Relaxed structures from a DFT study of AlMe2Cl adsorbed on Si(100)-(2×1), with one OH and one H on each dimer, and every OH on the same side of the row

They can include metastable forms and reference structures, such as a clean host or a free molecule. Learned potentials proposed many of the starting structures, and made any amorphous part.

A slab (AlC2ClH30O4Si56), relaxed in r2SCAN+rVV10 with the first 32 atoms held:
94
Lattice="10.8715 0 0 0 10.8715 0 0 0 32" pbc="T T F"
H 0.806 0.806 5.006
H 6.239 0.804 5
H 1.912 1.912 5.006
H 7.35 1.914 5
H 3.524 3.524 5.006
H 8.957 3.522 5
H 4.63 4.63 5.006
H 10.068 4.632 5
H 0.804 6.239 5
H 6.242 6.242 5.006
H 7.348 7.348 5.006
H 1.914 7.35 5
H 3.522 8.957 5
H 8.959 8.959 5.006
H 4.632 10.068 5
H 10.066 10.066 5.006
Si 0 0 5.928
Si 5.436 0 5.928
Si 2.718 2.718 5.928
Si 8.154 2.718 5.928
Si 0 5.436 5.928
Si 5.436 5.436 5.928
Si 2.718 8.154 5.928
Si 8.154 8.154 5.928
Si 4.077 1.359 7.287
Si 9.513 1.359 7.287
Si 1.359 4.077 7.287
Si 6.795 4.077 7.287
Si 4.077 6.795 7.287
Si 9.513 6.795 7.287
Si 1.359 9.513 7.287
Si 6.795 9.513 7.287
Si 8.131 0.024 8.643
Si 5.457 2.697 8.643
Si 10.848 2.742 8.644
Si 8.171 5.418 8.645
Si 2.696 5.458 8.644
Si 0.026 8.13 8.643
Si 5.413 8.176 8.645
Si 2.741 10.848 8.643
Si 1.361 1.359 9.918
Si 4.075 4.077 9.923
Si 6.788 6.795 9.93
Si 9.515 9.513 9.915
Si 6.795 1.362 10.079
Si 9.511 4.082 10.077
Si 1.362 6.795 10.083
Si 4.076 9.509 10.082
Si 2.725 2.708 11.239
Si 8.165 8.152 11.236
Si 0.009 10.863 11.233
Si 5.43 5.431 11.252
Si 8.153 2.725 11.474
Si 0.006 5.431 11.477
Si 2.729 8.143 11.487
Si 5.439 10.868 11.475
Si 9.588 1.291 12.705
Si 4.014 1.424 12.727
Si 1.441 4.005 12.72
Si 6.72 4.144 12.734
Si 9.447 6.861 12.725
Si 6.875 9.442 12.718
Si 1.297 9.579 12.723
Si 4.147 6.712 12.755
Si 2.214 0.506 13.931
Si 0.496 2.215 13.935
Si 7.651 5.942 13.941
Si 5.955 7.656 13.944
Si 10.355 8.673 13.921
Si 8.649 10.391 13.942
Si 4.935 3.209 13.953
Si 3.219 4.91 13.992
H 2.573 0.128 15.334
H 5.313 2.829 15.347
H 8.018 5.583 15.345
H 10.698 8.315 15.337
O 10.829 2.582 15.467
O 8.163 10.8 15.477
O 2.801 5.205 15.556
H 4.697 8.92 15.637
C 5.487 8.165 15.718
H 2.529 6.118 15.808
H 8.694 0.598 15.921
H 0.544 3.129 16
H 1.727 8.286 15.96
H 5.152 7.253 16.227
H 6.332 8.598 16.256
O 2.348 7.699 16.397
Al 3.494 8.18 17.582
Cl 3.545 10.221 18.087
H 4.228 5.84 18.214
C 4.236 6.811 18.715
H 5.262 7.036 19.012
H 3.651 6.71 19.634
